Relaxed crystal structures

Fe2CoB (Pnma), relaxed in r2SCAN:
{"group": "Pnma", "cell": {"a": 5.256, "b": 6.657, "c": 4.452}, "sites": [["Fe", "8d", 0.1772, 0.0565, 0.343], ["Co", "4c", 0.0267, 0.25, 0.8594], ["B", "4c", 0.8791, 0.25, 0.4388]]}

Fe5CoB2 (Amm2), relaxed in r2SCAN:
{"group": "Amm2", "cell": {"a": 2.9, "b": 2.867, "c": 19.132}, "sites": [["Fe", "2b", 0.5, 0, 0.5597], ["Fe", "2a", 0, 0, 0.1401], ["Co", "2b", 0.5, 0, 0.7112], ["Fe", "2a", 0, 0, 0.2844], ["Fe", "2b", 0.5, 0, 0.8594], ["Fe", "2a", 0, 0, 0.4384], ["B", "2a", 0, 0, 0.0249], ["B", "2b", 0.5, 0, 0.9735]]}

Fe5CoB2 (I4/mcm), relaxed in r2SCAN:
{"group": "I4/mcm", "cell": {"a": 5.534, "c": 10.51}, "sites": [["Fe", "16l", 0.1702, 0.6702, 0.1371], ["Fe", "4c", 0, 0, 0], ["Co", "4a", 0, 0, 0.25], ["B", "8h", 0.3825, 0.8825, 0]]}

Mn2Fe3CoB2 (Amm2), relaxed in r2SCAN:
{"group": "Amm2", "cell": {"a": 2.897, "b": 2.887, "c": 19.113}, "sites": [["Mn", "2b", 0.5, 0, 0.5597], ["Fe", "2a", 0, 0, 0.1416], ["Co", "2b", 0.5, 0, 0.7116], ["Fe", "2a", 0, 0, 0.2851], ["Fe", "2b", 0.5, 0, 0.8581], ["Mn", "2a", 0, 0, 0.4383], ["B", "2a", 0, 0, 0.0256], ["B", "2b", 0.5, 0, 0.9725]]}

Fe5CoB2 (C2/m), relaxed in r2SCAN:
{"group": "C2/m", "cell": {"a": 15.027, "b": 2.873, "c": 8.071, "beta": 113.49}, "sites": [["Fe", "4i", 0.9641, 0, 0.1006], ["Fe", "4i", 0.7932, 0, 0.1542], ["Fe", "4i", 0.6158, 0, 0.2235], ["Fe", "4i", 0.4417, 0, 0.3285], ["Fe", "4i", 0.2679, 0, 0.3924], ["Co", "4i", 0.0894, 0, 0.4562], ["B", "4i", 0.3568, 0, 0.0327], ["B", "4i", 0.8189, 0, 0.8984]]}

Fe5CoB2 (C2/m), relaxed in r2SCAN:
{"group": "C2/m", "cell": {"a": 17.283, "b": 2.882, "c": 13.915, "beta": 113.03}, "sites": [["Fe", "4i", 0.069, 0, 0.0557], ["Fe", "4i", 0.1827, 0, 0.2608], ["Fe", "4i", 0.3041, 0, 0.4701], ["Fe", "4i", 0.426, 0, 0.6821], ["Fe", "4i", 0.5504, 0, 0.8984], ["Fe", "4i", 0.6952, 0, 0.1155], ["Fe", "4i", 0.8149, 0, 0.3245], ["Fe", "4i", 0.9362, 0, 0.5355], ["Fe", "4i", 0.0582, 0, 0.7494], ["Fe", "4i", 0.1837, 0, 0.963], ["Co", "4i", 0.3177, 0, 0.182], ["Co", "4i", 0.4393, 0, 0.3936], ["B", "4i", 0.5905, 0, 0.1703], ["B", "4i", 0.0423, 0, 0.1935], ["B", "4i", 0.7125, 0, 0.3819], ["B", "4i", 0.1656, 0, 0.4074]]}

Fe2CoB (I-4), relaxed in r2SCAN:
{"group": "I-4", "cell": {"a": 8.599, "c": 4.164}, "sites": [["Co", "8g", 0.0885, 0.0985, 0.248], ["Fe", "8g", 0.3595, 0.0081, 0.991], ["Fe", "8g", 0.1897, 0.2068, 0.7399], ["B", "8g", 0.291, 0.0187, 0.4895]]}
